Relaxed point defects in SbKLa2Te2 (P-3m1)

Each is one defect in a periodic cell, named by the atoms that it adds and removes. Nearby atoms may have rearranged, and its site needn't be the most stable one. Unless it was free, the lattice is the bulk crystal's, which may come from another functional.

Sb in place of one Te atom (K24La48Sb25Te47, charge -1), relaxed in r2SCAN+rVV10:
144
Lattice="6.9853 12.0989 -11.8718 6.9853 12.0989 11.8718 13.9706 -8.0659 -11.8718" pbc="T T T"
Te 18.627 5.375 -20.084
K 16.308 4.036 -17.806
K 20.951 4.059 -17.775
K 18.649 8.055 -17.776
K 23.26 8.057 -17.775
Te 18.615 2.653 -15.552
Te 16.264 6.729 -15.554
Te 18.601 10.783 -15.554
Te 23.308 10.784 -15.553
Te 16.294 -1.349 -15.544
Te 13.967 2.686 -15.548
Sb 20.955 6.724 -15.499
La 13.969 -2.685 -13.766
La 16.299 1.353 -13.767
La 13.976 5.377 -13.769
La 18.67 5.402 -13.828
La 11.641 9.408 -13.769
La 16.302 9.407 -13.783
La 20.953 9.362 -13.829
La 23.277 13.437 -13.766
Sb 13.969 -0.002 -11.873
Sb 11.639 4.032 -11.871
Sb 16.296 4.034 -11.876
Sb 9.313 8.066 -11.873
Sb 13.968 8.068 -11.875
Sb 18.61 8.075 -11.867
Sb 11.642 12.099 -11.875
Sb 16.295 12.099 -11.876
Sb 20.953 12.1 -11.875
La 13.972 -5.377 -9.976
La 11.644 -1.346 -9.977
La 16.304 -1.341 -9.978
La 9.312 2.687 -9.98
La 13.982 2.692 -9.981
La 18.632 2.698 -9.991
La 11.649 6.722 -9.981
La 16.31 6.719 -9.989
La 20.956 6.721 -10.006
La 18.633 10.745 -9.99
La 23.278 10.744 -9.993
La 9.315 10.751 -9.978
La 13.976 10.751 -9.979
La 16.301 14.78 -9.981
La 20.958 14.774 -9.982
La 25.611 14.781 -9.977
Te 9.318 -2.692 -8.203
Te 13.973 -2.688 -8.212
Te 11.645 1.345 -8.206
Te 16.301 1.341 -8.201
Te 9.318 5.377 -8.204
Te 13.969 5.378 -8.202
Te 18.631 5.378 -8.205
Te 6.988 9.413 -8.201
Te 11.642 9.41 -8.201
Te 16.294 9.412 -8.197
Te 20.956 9.405 -8.205
Te 9.316 13.44 -8.212
Te 13.969 13.441 -8.201
Te 18.625 13.441 -8.202
Te 23.287 13.44 -8.201
Te 20.957 17.471 -8.206
K 9.309 0.003 -5.941
K 13.971 -0.01 -5.934
K 6.984 4.032 -5.94
K 11.642 4.031 -5.937
K 16.302 4.033 -5.943
K 4.657 8.057 -5.941
K 9.313 8.058 -5.938
K 13.968 8.066 -5.937
K 18.629 8.064 -5.945
K 11.632 12.104 -5.93
K 16.298 12.1 -5.937
K 20.958 12.094 -5.944
K 13.978 16.135 -5.939
K 18.629 16.131 -5.938
Te 6.973 -1.338 -3.674
Te 4.653 2.689 -3.673
Te 9.309 2.694 -3.671
Te 13.971 2.692 -3.676
Te 18.629 2.694 -3.672
Te 6.984 6.714 -3.674
Te 11.644 6.72 -3.67
Te 16.299 6.723 -3.674
Te 20.953 6.723 -3.672
Te 9.325 10.721 -3.681
Te 13.972 10.754 -3.673
Te 18.626 10.754 -3.674
Te 11.677 14.795 -3.682
Te 16.302 14.788 -3.671
Te 13.976 18.826 -3.673
Te 18.621 18.823 -3.673
La 9.268 13.47 -1.955
La 2.325 1.346 -1.895
La 6.986 1.346 -1.897
La 11.645 1.34 -1.896
La 4.655 5.382 -1.897
La 9.314 5.38 -1.897
La 13.968 5.378 -1.895
La 18.623 5.376 -1.894
La 6.984 9.418 -1.907
La 11.637 9.419 -1.893
La 16.295 9.412 -1.895
La 13.961 13.443 -1.893
La 18.625 13.445 -1.895
La 11.632 17.472 -1.907
La 16.297 17.475 -1.897
La 13.965 21.508 -1.896
Sb -0.001 -0.001 -0.001
Sb 2.329 4.033 -0.002
Sb 6.985 4.034 -0.001
Sb 11.641 4.036 0.002
Sb 16.3 4.036 -0.001
Sb 4.658 8.064 -0.003
Sb 9.312 8.062 -0.002
Sb 13.974 8.064 0
Sb 18.628 8.065 -0.004
Sb 6.985 12.082 0.004
Sb 11.646 12.097 -0.001
Sb 16.303 12.096 0.001
Sb 9.327 16.14 0.006
Sb 13.972 16.134 -0.002
Sb 11.644 20.164 -0.003
La 4.659 2.688 1.894
La 6.984 6.725 1.894
La 11.643 6.723 1.892
La 16.3 6.721 1.895
La 9.312 10.761 1.879
La 13.966 10.757 1.895
La 11.633 14.784 1.879
La 13.97 18.82 1.893
Te 4.654 5.372 3.671
Te 9.315 5.373 3.668
Te 6.987 9.405 3.67
Te 11.641 9.406 3.67
Te 9.31 13.443 3.664
Te 13.972 13.446 3.671
Te 11.648 17.476 3.669
K 4.664 8.069 5.931
K 9.314 8.067 5.931
K 13.967 8.067 5.93
K 6.986 12.099 5.928
K 11.637 12.101 5.926
K 9.313 16.13 5.927
Te 9.311 10.757 8.199
